Relaxed crystal structures

Li2OsSi (F-43m), relaxed in r2SCAN:
{"group": "F-43m", "cell": {"a": 5.781}, "sites": [["Li", "4a", 0, 0, 0], ["Li", "4c", 0.25, 0.25, 0.25], ["Os", "4b", 0.5, 0.5, 0.5], ["Si", "4d", 0.75, 0.75, 0.75]]}

YOs2Si2 (I4/mmm), relaxed in r2SCAN:
{"group": "I4/mmm", "cell": {"a": 4.163, "c": 9.621}, "sites": [["Y", "2a", 0, 0, 0], ["Os", "4d", 0, 0.5, 0.25], ["Si", "4e", 0, 0, 0.3704]]}

OsBe4Si (F-43m), relaxed in r2SCAN:
{"group": "F-43m", "cell": {"a": 6.001}, "sites": [["Os", "4a", 0, 0, 0], ["Si", "4c", 0.25, 0.25, 0.25], ["Be", "16e", 0.6249, 0.6249, 0.6249]]}

Os2Be7Si2B (R3m), relaxed in r2SCAN:
{"group": "R3m", "cell": {"a": 4.27, "c": 20.526}, "sites": [["Os", "3a", 0, 0, 0], ["Os", "3a", 0, 0, 0.5021], ["Si", "3a", 0, 0, 0.1269], ["Si", "3a", 0, 0, 0.6257], ["B", "3a", 0, 0, 0.3142], ["Be", "3a", 0, 0, 0.8132], ["Be", "9b", 0.499, 0.501, 0.0616], ["Be", "9b", 0.5011, 0.4989, 0.5655]]}

LiOs2Be7Si2 (R3m), relaxed in r2SCAN:
{"group": "R3m", "cell": {"a": 4.273, "c": 21.015}, "sites": [["Os", "3a", 0, 0, 0], ["Os", "3a", 0, 0, 0.4974], ["Si", "3a", 0, 0, 0.1226], ["Si", "3a", 0, 0, 0.6257], ["Li", "3a", 0, 0, 0.3108], ["Be", "3a", 0, 0, 0.8115], ["Be", "9b", 0.4996, 0.5004, 0.0618], ["Be", "9b", 0.4967, 0.5033, 0.5597]]}

OsBe4Si (P-6m2), relaxed in r2SCAN:
{"group": "P-6m2", "cell": {"a": 4.269, "c": 7.04}, "sites": [["Os", "2h", "1/3", "2/3", 0.2091], ["Si", "2i", "2/3", "1/3", 0.2962], ["Be", "2g", 0, 0, 0.2504], ["Be", "3j", 0.8332, 0.1668, 0], ["Be", "3k", 0.1709, 0.8291, 0.5]]}

Os2CuBe7Si2 (R3m), relaxed in r2SCAN:
{"group": "R3m", "cell": {"a": 4.328, "c": 20.903}, "sites": [["Os", "3a", 0, 0, 0], ["Os", "3a", 0, 0, 0.4966], ["Si", "3a", 0, 0, 0.1212], ["Si", "3a", 0, 0, 0.622], ["Cu", "3a", 0, 0, 0.3066], ["Be", "3a", 0, 0, 0.8093], ["Be", "9b", 0.4994, 0.5006, 0.0601], ["Be", "9b", 0.4967, 0.5033, 0.5566]]}

Os2Be3Si (C2), relaxed in PBEsol:
{"group": "C2", "cell": {"a": 4.309, "b": 7.427, "c": 4.537, "beta": 117.47}, "sites": [["Os", "2a", 0, 0, 0], ["Be", "2a", 0, 0.3271, 0], ["Si", "2a", 0, 0.6555, 0], ["Os", "2b", 0, 0.761, 0.5], ["Be", "2b", 0, 0.096, 0.5], ["Be", "2b", 0, 0.4268, 0.5]]}

LiOs2Be7Si2 (R3m), relaxed in r2SCAN:
{"group": "R3m", "cell": {"a": 4.273, "c": 21.648}, "sites": [["Os", "3a", 0, 0, 0], ["Os", "3a", 0, 0, 0.4925], ["Si", "3a", 0, 0, 0.121], ["Li", "3a", 0, 0, 0.6178], ["Si", "3a", 0, 0, 0.3095], ["Be", "3a", 0, 0, 0.809], ["Be", "9b", 0.5016, 0.4984, 0.0617], ["Be", "9b", 0.4979, 0.5021, 0.556]]}

LiOsBe3Si (R3m), relaxed in PBEsol:
{"group": "R3m", "cell": {"a": 4.274, "c": 11.28}, "sites": [["Os", "3a", 0, 0, 0], ["Li", "3a", 0, 0, 0.2438], ["Si", "3a", 0, 0, 0.6309], ["Be", "9b", 0.5007, 0.4993, 0.1311]]}

LiOs2Be7Si2 (P3m1), relaxed in PBEsol:
{"group": "P3m1", "cell": {"a": 4.282, "c": 7.141}, "sites": [["Os", "1c", "2/3", "1/3", 0.332], ["Os", "1b", "1/3", "2/3", 0.8117], ["Si", "1c", "2/3", "1/3", 0.6987], ["Li", "1b", "1/3", "2/3", 0.1906], ["Si", "1a", 0, 0, 0.2696], ["Be", "1a", 0, 0, 0.7675], ["Be", "3d", 0.831, 0.169, 0.0061], ["Be", "3d", 0.1695, 0.8305, 0.5216]]}

LiOs2Be7Si2 (P3m1), relaxed in r2SCAN:
{"group": "P3m1", "cell": {"a": 4.291, "c": 7.153}, "sites": [["Os", "1c", "2/3", "1/3", 0.332], ["Os", "1b", "1/3", "2/3", 0.812], ["Si", "1c", "2/3", "1/3", 0.6987], ["Li", "1b", "1/3", "2/3", 0.1907], ["Si", "1a", 0, 0, 0.2702], ["Be", "1a", 0, 0, 0.7678], ["Be", "3d", 0.831, 0.169, 0.0061], ["Be", "3d", 0.1694, 0.8306, 0.5222]]}

LiOs2Be7Si2 (P3m1), relaxed in r2SCAN:
{"group": "P3m1", "cell": {"a": 4.273, "c": 7.371}, "sites": [["Os", "1c", "2/3", "1/3", 0.315], ["Os", "1b", "1/3", "2/3", 0.8023], ["Be", "1c", "2/3", "1/3", 0.6643], ["Li", "1b", "1/3", "2/3", 0.1761], ["Si", "1a", 0, 0, 0.2573], ["Si", "1a", 0, 0, 0.7558], ["Be", "3d", 0.8293, 0.1707, 0.0032], ["Be", "3d", 0.1705, 0.8295, 0.5065]]}

LiOs2Be7Si2 (Cm), relaxed in r2SCAN:
{"group": "Cm", "cell": {"a": 7.628, "b": 4.27, "c": 7.028, "beta": 89.55}, "sites": [["Os", "2a", 0.6667, 0, 0.318], ["Os", "2a", 0.3264, 0, 0.8049], ["Si", "2a", 0.659, 0, 0.6708], ["Li", "2a", 0.3364, 0, 0.1966], ["Be", "2a", 0.0039, 0, 0.2652], ["Be", "2a", 0.0024, 0, 0.75], ["Si", "2a", 0.8276, 0, 0.0128], ["Be", "4b", 0.5786, 0.2499, 0.0048], ["Be", "2a", 0.168, 0, 0.4977], ["Be", "4b", 0.9139, 0.2525, 0.4994]]}
